Relaxed structures from a DFT study of atomic Cl adsorbed on Cu(100), with half a layer of Cl in fourfold hollows (c(2×2))

They can include metastable forms and reference structures, such as a clean host or a free molecule. Learned potentials proposed many of the starting structures, and made any amorphous part.

A slab (Cl9Cu64), relaxed in rev-vdW-DF2 with the first 32 atoms held:
73
Lattice="10.204 0 0 0 10.204 0 0 0 24.3192" pbc="T T F"
Cu 1.276 1.276 5.066
Cu 3.826 1.276 5.066
Cu 6.378 1.276 5.066
Cu 8.928 1.276 5.066
Cu 1.276 3.826 5.066
Cu 3.826 3.826 5.066
Cu 6.378 3.826 5.066
Cu 8.928 3.826 5.066
Cu 1.276 6.378 5.066
Cu 3.826 6.378 5.066
Cu 6.378 6.378 5.066
Cu 8.928 6.378 5.066
Cu 1.276 8.928 5.066
Cu 3.826 8.928 5.066
Cu 6.378 8.928 5.066
Cu 8.928 8.928 5.066
Cu 0 0 6.87
Cu 2.551 0 6.87
Cu 5.102 0 6.87
Cu 7.653 0 6.87
Cu 0 2.551 6.87
Cu 2.551 2.551 6.87
Cu 5.102 2.551 6.87
Cu 7.653 2.551 6.87
Cu 0 5.102 6.87
Cu 2.551 5.102 6.87
Cu 5.102 5.102 6.87
Cu 7.653 5.102 6.87
Cu 0 7.653 6.87
Cu 2.551 7.653 6.87
Cu 5.102 7.653 6.87
Cu 7.653 7.653 6.87
Cu 3.827 6.378 8.649
Cu 1.288 1.276 8.685
Cu 3.827 1.276 8.682
Cu 6.366 1.276 8.684
Cu 8.929 1.276 8.652
Cu 1.282 3.833 8.682
Cu 3.827 3.817 8.694
Cu 6.371 3.833 8.682
Cu 8.929 3.839 8.685
Cu 1.266 6.378 8.694
Cu 6.387 6.378 8.694
Cu 8.929 6.378 8.682
Cu 1.282 8.922 8.682
Cu 3.827 8.938 8.694
Cu 6.371 8.922 8.681
Cu 8.928 8.917 8.685
Cu 0.003 2.554 10.46
Cu 2.536 2.567 10.508
Cu 5.118 2.568 10.507
Cu 7.651 2.554 10.46
Cu 0.017 5.087 10.507
Cu 2.523 5.074 10.485
Cu 5.131 5.074 10.485
Cu 7.637 5.087 10.508
Cu 0.016 7.669 10.507
Cu 2.522 7.681 10.486
Cu 5.131 7.682 10.486
Cu 7.637 7.669 10.507
Cu 0.003 10.202 10.46
Cu 2.536 10.188 10.507
Cu 5.118 10.188 10.508
Cu 7.651 10.202 10.459
Cl 3.827 6.377 11.984
Cl 1.122 1.275 12.12
Cl 6.533 1.276 12.12
Cl 8.929 3.672 12.121
Cl 8.928 9.084 12.12
Cl 3.827 3.228 12.294
Cl 0.678 6.379 12.293
Cl 6.975 6.378 12.293
Cl 3.827 9.525 12.293

A slab (Cl9Cu64), relaxed in vdW-DF2 with the first 32 atoms held:
73
Lattice="10.6168 0 0 0 10.6168 0 0 0 25.3032" pbc="T T F"
Cu 1.327 1.327 5.271
Cu 3.981 1.327 5.271
Cu 6.636 1.327 5.271
Cu 9.289 1.327 5.271
Cu 1.327 3.981 5.271
Cu 3.981 3.981 5.271
Cu 6.636 3.981 5.271
Cu 9.289 3.981 5.271
Cu 1.327 6.636 5.271
Cu 3.981 6.636 5.271
Cu 6.636 6.636 5.271
Cu 9.289 6.636 5.271
Cu 1.327 9.289 5.271
Cu 3.981 9.289 5.271
Cu 6.636 9.289 5.271
Cu 9.289 9.289 5.271
Cu 0 0 7.148
Cu 2.655 0 7.148
Cu 5.308 0 7.148
Cu 7.963 0 7.148
Cu 0 2.655 7.148
Cu 2.655 2.655 7.148
Cu 5.308 2.655 7.148
Cu 7.963 2.655 7.148
Cu 0 5.308 7.148
Cu 2.655 5.308 7.148
Cu 5.308 5.308 7.148
Cu 7.963 5.308 7.148
Cu 0 7.963 7.148
Cu 2.655 7.963 7.148
Cu 5.308 7.963 7.148
Cu 7.963 7.963 7.148
Cu 1.345 1.329 9.047
Cu 6.617 1.326 9.046
Cu 9.29 1.327 9.015
Cu 1.326 3.983 9.041
Cu 3.981 3.96 9.037
Cu 6.634 3.982 9.041
Cu 9.289 4 9.046
Cu 1.305 6.637 9.035
Cu 3.982 6.635 8.965
Cu 6.658 6.633 9.036
Cu 1.327 9.292 9.041
Cu 3.984 9.312 9.036
Cu 6.636 9.289 9.041
Cu 9.291 9.273 9.047
Cu 3.981 1.328 9.055
Cu 9.289 6.636 9.055
Cu 2.626 7.994 10.85
Cu 0.004 2.664 10.886
Cu 2.625 2.69 10.942
Cu 5.331 2.688 10.942
Cu 7.956 2.659 10.883
Cu 0.036 5.286 10.942
Cu 2.625 5.282 10.853
Cu 5.334 5.28 10.857
Cu 7.926 5.282 10.944
Cu 0.037 7.992 10.942
Cu 5.339 7.989 10.853
Cu 7.93 7.988 10.941
Cu 0.008 10.612 10.889
Cu 2.629 10.583 10.941
Cu 5.335 10.578 10.944
Cu 7.956 10.611 10.886
Cl 3.968 6.649 12.426
Cl 1.13 1.335 12.62
Cl 6.821 1.336 12.617
Cl 9.282 3.796 12.617
Cl 9.282 9.488 12.62
Cl 3.976 3.33 12.773
Cl 0.646 6.642 12.779
Cl 7.287 6.638 12.773
Cl 3.979 9.971 12.78

A slab (Cl9Cu64), relaxed in RPBE with the first 32 atoms held:
73
Lattice="10.3882 0 0 0 10.3882 0 0 0 24.7584" pbc="T T F"
Cu 1.299 1.299 5.158
Cu 3.895 1.299 5.158
Cu 6.493 1.299 5.158
Cu 9.089 1.299 5.158
Cu 1.299 3.895 5.158
Cu 3.895 3.895 5.158
Cu 6.493 3.895 5.158
Cu 9.089 3.895 5.158
Cu 1.299 6.493 5.158
Cu 3.895 6.493 5.158
Cu 6.493 6.493 5.158
Cu 9.089 6.493 5.158
Cu 1.299 9.089 5.158
Cu 3.895 9.089 5.158
Cu 6.493 9.089 5.158
Cu 9.089 9.089 5.158
Cu 0 0 6.994
Cu 2.598 0 6.994
Cu 5.194 0 6.994
Cu 7.792 0 6.994
Cu 0 2.598 6.994
Cu 2.598 2.598 6.994
Cu 5.194 2.598 6.994
Cu 7.792 2.598 6.994
Cu 0 5.194 6.994
Cu 2.598 5.194 6.994
Cu 5.194 5.194 6.994
Cu 7.792 5.194 6.994
Cu 0 7.792 6.994
Cu 2.598 7.792 6.994
Cu 5.194 7.792 6.994
Cu 7.792 7.792 6.994
Cu 1.313 1.298 8.847
Cu 3.896 1.299 8.841
Cu 6.479 1.299 8.846
Cu 9.09 1.299 8.812
Cu 1.304 3.901 8.845
Cu 3.896 3.882 8.846
Cu 6.487 3.901 8.844
Cu 9.09 3.91 8.847
Cu 1.285 6.493 8.846
Cu 3.896 6.493 8.791
Cu 6.507 6.493 8.847
Cu 9.09 6.493 8.841
Cu 1.304 9.084 8.844
Cu 3.896 9.104 8.847
Cu 6.487 9.084 8.844
Cu 9.09 9.076 8.846
Cu 0.005 2.601 10.652
Cu 2.586 2.619 10.704
Cu 5.206 2.62 10.704
Cu 7.788 2.602 10.652
Cu 0.023 5.184 10.704
Cu 2.578 5.175 10.654
Cu 5.214 5.175 10.655
Cu 7.77 5.183 10.704
Cu 0.022 7.802 10.704
Cu 2.577 7.811 10.655
Cu 5.214 7.811 10.655
Cu 7.769 7.803 10.704
Cu 0.005 10.385 10.652
Cu 2.586 10.366 10.704
Cu 5.206 10.367 10.704
Cu 7.787 10.385 10.651
Cl 3.895 6.493 12.189
Cl 1.134 1.298 12.329
Cl 6.659 1.299 12.328
Cl 9.091 3.73 12.329
Cl 9.089 9.256 12.328
Cl 3.896 3.277 12.51
Cl 0.68 6.494 12.51
Cl 7.11 6.493 12.51
Cl 3.897 9.708 12.51

A slab (Cl8Cu64), relaxed in rev-vdW-DF2 with the first 32 atoms held:
72
Lattice="10.204 0 0 0 10.204 0 0 0 24.3192" pbc="T T F"
Cu 1.276 1.276 5.066
Cu 3.826 1.276 5.066
Cu 6.378 1.276 5.066
Cu 8.928 1.276 5.066
Cu 1.276 3.826 5.066
Cu 3.826 3.826 5.066
Cu 6.378 3.826 5.066
Cu 8.928 3.826 5.066
Cu 1.276 6.378 5.066
Cu 3.826 6.378 5.066
Cu 6.378 6.378 5.066
Cu 8.928 6.378 5.066
Cu 1.276 8.928 5.066
Cu 3.826 8.928 5.066
Cu 6.378 8.928 5.066
Cu 8.928 8.928 5.066
Cu 0 0 6.87
Cu 2.551 0 6.87
Cu 5.102 0 6.87
Cu 7.653 0 6.87
Cu 0 2.551 6.87
Cu 2.551 2.551 6.87
Cu 5.102 2.551 6.87
Cu 7.653 2.551 6.87
Cu 0 5.102 6.87
Cu 2.551 5.102 6.87
Cu 5.102 5.102 6.87
Cu 7.653 5.102 6.87
Cu 0 7.653 6.87
Cu 2.551 7.653 6.87
Cu 5.102 7.653 6.87
Cu 7.653 7.653 6.87
Cu 1.275 1.276 8.695
Cu 3.826 1.277 8.681
Cu 6.378 1.276 8.695
Cu 8.929 1.276 8.68
Cu 1.276 3.826 8.681
Cu 3.826 3.827 8.696
Cu 6.377 3.827 8.681
Cu 8.928 3.827 8.696
Cu 1.276 6.378 8.695
Cu 3.826 6.378 8.681
Cu 6.378 6.378 8.695
Cu 8.928 6.377 8.681
Cu 1.276 8.929 8.681
Cu 3.826 8.928 8.695
Cu 6.378 8.929 8.681
Cu 8.929 8.928 8.695
Cu 0.001 0 10.498
Cu 2.551 0.001 10.498
Cu 5.102 0.001 10.498
Cu 7.653 0 10.497
Cu 0 2.551 10.498
Cu 2.551 2.551 10.498
Cu 5.102 2.552 10.498
Cu 7.653 2.55 10.498
Cu 0 5.102 10.498
Cu 2.551 5.102 10.498
Cu 5.102 5.103 10.498
Cu 7.653 5.102 10.499
Cu -0.001 7.652 10.498
Cu 2.55 7.653 10.499
Cu 5.101 7.654 10.498
Cu 7.652 7.653 10.498
Cl 1.275 1.276 12.165
Cl 6.378 1.276 12.165
Cl 3.826 3.827 12.166
Cl 8.927 3.828 12.165
Cl 1.276 6.379 12.165
Cl 6.377 6.379 12.165
Cl 3.826 8.93 12.165
Cl 8.928 8.929 12.164

A slab (Cl8Cu64), relaxed in vdW-DF2 with the first 32 atoms held:
72
Lattice="10.6168 0 0 0 10.6168 0 0 0 25.3032" pbc="T T F"
Cu 1.327 1.327 5.271
Cu 3.981 1.327 5.271
Cu 6.636 1.327 5.271
Cu 9.289 1.327 5.271
Cu 1.327 3.981 5.271
Cu 3.981 3.981 5.271
Cu 6.636 3.981 5.271
Cu 9.289 3.981 5.271
Cu 1.327 6.636 5.271
Cu 3.981 6.636 5.271
Cu 6.636 6.636 5.271
Cu 9.289 6.636 5.271
Cu 1.327 9.289 5.271
Cu 3.981 9.289 5.271
Cu 6.636 9.289 5.271
Cu 9.289 9.289 5.271
Cu 0 0 7.148
Cu 2.655 0 7.148
Cu 5.308 0 7.148
Cu 7.963 0 7.148
Cu 0 2.655 7.148
Cu 2.655 2.655 7.148
Cu 5.308 2.655 7.148
Cu 7.963 2.655 7.148
Cu 0 5.308 7.148
Cu 2.655 5.308 7.148
Cu 5.308 5.308 7.148
Cu 7.963 5.308 7.148
Cu 0 7.963 7.148
Cu 2.655 7.963 7.148
Cu 5.308 7.963 7.148
Cu 7.963 7.963 7.148
Cu 1.327 1.327 9.041
Cu 3.981 1.328 9.039
Cu 6.636 1.327 9.041
Cu 9.29 1.327 9.038
Cu 1.327 3.981 9.038
Cu 3.982 3.982 9.042
Cu 6.635 3.982 9.039
Cu 9.289 3.982 9.042
Cu 1.327 6.636 9.041
Cu 3.982 6.636 9.039
Cu 6.636 6.636 9.041
Cu 9.29 6.635 9.039
Cu 1.328 9.29 9.038
Cu 3.981 9.289 9.041
Cu 6.636 9.29 9.039
Cu 9.29 9.289 9.041
Cu 0 0 10.902
Cu 2.654 0 10.902
Cu 5.309 0 10.902
Cu 7.963 0 10.902
Cu -0.001 2.654 10.902
Cu 2.653 2.654 10.902
Cu 5.308 2.655 10.903
Cu 7.962 2.654 10.903
Cu 0 5.308 10.902
Cu 2.655 5.308 10.903
Cu 5.308 5.309 10.903
Cu 7.963 5.309 10.903
Cu -0.001 7.962 10.903
Cu 2.654 7.963 10.903
Cu 5.309 7.964 10.903
Cu 7.963 7.962 10.902
Cl 1.327 1.327 12.643
Cl 6.636 1.326 12.644
Cl 3.98 3.982 12.645
Cl 9.29 3.982 12.644
Cl 1.327 6.636 12.644
Cl 6.636 6.636 12.645
Cl 3.98 9.29 12.644
Cl 9.289 9.29 12.643

A slab (Cl8Cu64), relaxed in RPBE with the first 32 atoms held:
72
Lattice="10.3882 0 0 0 10.3882 0 0 0 24.7584" pbc="T T F"
Cu 1.299 1.299 5.158
Cu 3.895 1.299 5.158
Cu 6.493 1.299 5.158
Cu 9.089 1.299 5.158
Cu 1.299 3.895 5.158
Cu 3.895 3.895 5.158
Cu 6.493 3.895 5.158
Cu 9.089 3.895 5.158
Cu 1.299 6.493 5.158
Cu 3.895 6.493 5.158
Cu 6.493 6.493 5.158
Cu 9.089 6.493 5.158
Cu 1.299 9.089 5.158
Cu 3.895 9.089 5.158
Cu 6.493 9.089 5.158
Cu 9.089 9.089 5.158
Cu 0 0 6.994
Cu 2.598 0 6.994
Cu 5.194 0 6.994
Cu 7.792 0 6.994
Cu 0 2.598 6.994
Cu 2.598 2.598 6.994
Cu 5.194 2.598 6.994
Cu 7.792 2.598 6.994
Cu 0 5.194 6.994
Cu 2.598 5.194 6.994
Cu 5.194 5.194 6.994
Cu 7.792 5.194 6.994
Cu 0 7.792 6.994
Cu 2.598 7.792 6.994
Cu 5.194 7.792 6.994
Cu 7.792 7.792 6.994
Cu 3.896 1.3 8.839
Cu 9.09 1.299 8.838
Cu 1.299 3.895 8.839
Cu 6.492 3.896 8.839
Cu 3.896 6.493 8.839
Cu 9.089 6.492 8.839
Cu 1.299 9.09 8.839
Cu 6.493 9.09 8.839
Cu 1.298 1.299 8.851
Cu 6.493 1.299 8.851
Cu 3.896 3.896 8.852
Cu 9.09 3.896 8.852
Cu 1.298 6.493 8.851
Cu 6.493 6.493 8.851
Cu 3.896 9.089 8.851
Cu 9.09 9.089 8.851
Cu 0.001 0 10.681
Cu 2.597 0.001 10.681
Cu 5.194 0 10.681
Cu 7.791 0 10.681
Cu 0 2.597 10.681
Cu 2.596 2.598 10.681
Cu 5.194 2.598 10.681
Cu 7.791 2.596 10.681
Cu 0 5.194 10.681
Cu 2.597 5.194 10.682
Cu 5.194 5.195 10.682
Cu 7.791 5.194 10.682
Cu -0.001 7.791 10.681
Cu 2.597 7.792 10.682
Cu 5.194 7.792 10.681
Cu 7.791 7.791 10.681
Cl 1.298 1.299 12.37
Cl 6.493 1.299 12.371
Cl 3.895 3.896 12.372
Cl 9.089 3.897 12.371
Cl 1.299 6.494 12.371
Cl 6.493 6.494 12.371
Cl 3.895 9.091 12.371
Cl 9.089 9.09 12.37
